Relaxed surfaces of Co3Ga4O9Mg9 (P4/mmm)

Miller indices refer to the conventional cell with roughly a = 2.9 Å, c = 29.5 Å. A slab's termination, or an adsorbate's site, needn't be the most stable one. Unless it was free, the lattice is the bulk crystal's, which may come from another functional.

A (001) slab (3 Co, 4 Ga, 9 Mg and 9 O atoms, net moment 0.9 μB), relaxed in r2SCAN with the first 17 atoms held:
25
Lattice="2.9605 0 0 0 2.9605 0 0 0 41.431" pbc="T T F"
O 0 0 11.414
Mg 1.48 1.48 11.413
Mg 0 0 13.521
O 1.48 1.48 13.521
O 0 0 15.629
Mg 1.48 1.48 15.629
Mg 0 0 17.736
O 1.48 1.48 17.736
O 0 0 19.843
Mg 1.48 1.48 19.845
Mg 0 0 21.947
O 1.48 1.48 21.957
O 0 0 24.043
Mg 1.48 1.48 24.097
Ga 0 0 26.279
Co 1.48 1.48 27.428
Ga 0 0 28.928
O 0 0 7.176
Mg 1.48 1.48 7.218
Mg 0 0 9.301
O 1.48 1.48 9.309
Co 1.48 1.48 30.268
Ga 0 0 31.645
Co 1.48 1.48 33.073
Ga 0 0 34.331
